Relaxed surfaces of NiCo5 (P-62m)

Miller indices refer to the conventional cell with roughly a = 4.3 Å, c = 4.0 Å. A slab's termination, or an adsorbate's site, needn't be the most stable one. Unless it was free, the lattice is the bulk crystal's, which may come from another functional.

A (0001) slab (15 Co and 3 Ni atoms, net moment 29.2 μB), relaxed in r2SCAN with the first 6 atoms held:
18
Lattice="4.2865 0 0 -2.1433 3.7122 0 0 0 24.0111" pbc="T T F"
Ni 0 0 11.006
Co 2.143 1.237 11.006
Co 0 2.475 11.006
Co 1.428 0 13.005
Co -0.714 1.237 13.005
Co 1.429 2.476 13.005
Ni 0 0 6.999
Co 2.143 1.237 7.073
Co 0 2.475 7.073
Co 1.427 0 8.982
Co -0.714 1.236 8.982
Co 1.43 2.476 8.982
Ni 0 0 15.017
Co 2.143 1.237 15.027
Co 0 2.475 15.027
Co 1.426 0 16.973
Co -0.713 1.235 16.973
Co 1.43 2.477 16.973

A (11-20) slab (25 Co and 5 Ni atoms, net moment 49.2 μB), relaxed in r2SCAN with the first 12 atoms held:
30
Lattice="3.9964 0 0 0 7.4245 0 0 0 23.3083" pbc="T T F"
Co 0 1.237 9.869
Ni 0 3.712 9.869
Co 0 6.187 9.869
Co 1.998 1.237 11.298
Co 1.998 3.712 11.297
Co 1.998 6.188 11.298
Ni 0 0 12.012
Co 0 2.475 12.012
Co 0 4.95 12.012
Co 1.998 0 13.44
Co 1.998 2.476 13.441
Co 1.998 4.949 13.441
Co 1.998 1.22 7.11
Co 1.998 3.712 7.081
Co 1.998 6.204 7.11
Ni 0 0 7.669
Co 0 2.474 7.725
Co 0 4.951 7.725
Co 1.998 2.482 9.142
Co 1.998 4.943 9.142
Co 1.998 0 9.155
Co 0 1.251 14.169
Ni 0 3.712 14.153
Co 0 6.173 14.169
Co 1.998 1.223 15.601
Co 1.998 3.712 15.59
Co 1.998 6.202 15.601
Co 0 2.46 16.205
Co 0 4.964 16.205
Ni 0 0 16.279

A (11-21) slab (30 Co and 6 Ni atoms, net moment 58.8 μB), relaxed in r2SCAN with the first 12 atoms held:
36
Lattice="5.8605 0 0 1.1576 5.745 0 0 0 23.7791" pbc="T T F"
Co 2.725 0.632 10.788
Co 1.158 2.547 10.788
Ni 5.451 4.462 10.788
Co 5.133 1.003 11.103
Co 3.566 2.919 11.102
Co 1.997 4.834 11.103
Ni 1.158 0.948 12.676
Co 5.451 2.863 12.676
Co 3.883 4.778 12.676
Co 3.565 1.32 12.992
Co 1.998 3.234 12.992
Co 6.291 5.15 12.99
Ni 0.056 0.046 7.026
Co 4.258 1.865 7.053
Co 2.669 3.806 7.053
Co 2.423 0.38 7.349
Co 0.851 2.3 7.349
Co 5.218 4.271 7.271
Co 4.303 0.317 8.903
Ni 2.713 2.22 8.906
Co 1.161 4.156 8.903
Co 0.839 0.687 9.211
Co 5.131 2.616 9.178
Co 3.578 4.513 9.178
Co 5.442 1.262 14.585
Ni 3.875 3.172 14.578
Co 2.312 5.086 14.585
Co 1.988 1.627 14.887
Co 6.285 3.565 14.879
Co 4.736 5.457 14.879
Co 3.836 1.532 16.427
Co 2.259 3.457 16.427
Ni 6.617 5.417 16.475
Co 2.026 0.007 16.734
Co 0.407 1.985 16.734
Co 4.737 3.878 16.715

A (21-30) slab (40 Co and 8 Ni atoms, net moment 78.9 μB), relaxed in r2SCAN with the first 18 atoms held:
48
Lattice="3.9964 0 0 0 11.341 0 0 0 25.2456" pbc="T T F"
Co 1.998 3.511 10.753
Co 0 7.291 10.752
Co 1.998 1.08 11.219
Ni 0 4.86 11.22
Co 0 2.43 11.688
Co 1.998 9.99 11.688
Co 0 0 12.156
Co 1.998 7.562 12.156
Co 1.998 5.13 12.622
Ni 0 8.911 12.623
Co 1.998 2.7 13.092
Co 0 6.481 13.091
Co 1.998 0.271 13.559
Co 0 4.05 13.559
Ni 0 1.62 14.026
Co 1.998 9.181 14.025
Co 1.998 6.75 14.495
Co 0 10.531 14.494
Co 1.998 0.304 7.108
Co 0 1.578 7.575
Co 1.998 9.182 7.588
Co 0 10.537 7.943
Co 1.998 6.769 8.047
Ni 0 8.077 8.361
Co 1.998 4.288 8.452
Co 1.998 1.906 8.838
Co 0 5.656 8.881
Co 0 3.272 9.318
Co 1.998 10.808 9.344
Ni 0 0.817 9.823
Co 1.998 8.37 9.821
Co 1.998 5.93 10.273
Co 0 9.72 10.282
Co 1.998 4.324 14.961
Co 0 8.099 14.992
Co 1.998 1.869 15.426
Ni 0 5.667 15.431
Co 0 3.245 15.883
Co 1.998 10.72 15.95
Co 0 0.763 16.386
Co 1.998 8.358 16.392
Co 1.998 5.937 16.848
Ni 0 9.717 16.859
Co 0 7.279 17.225
Co 1.998 3.529 17.296
Co 1.998 1.142 17.674
Co 0 4.806 17.67
Ni 0 2.395 18.156
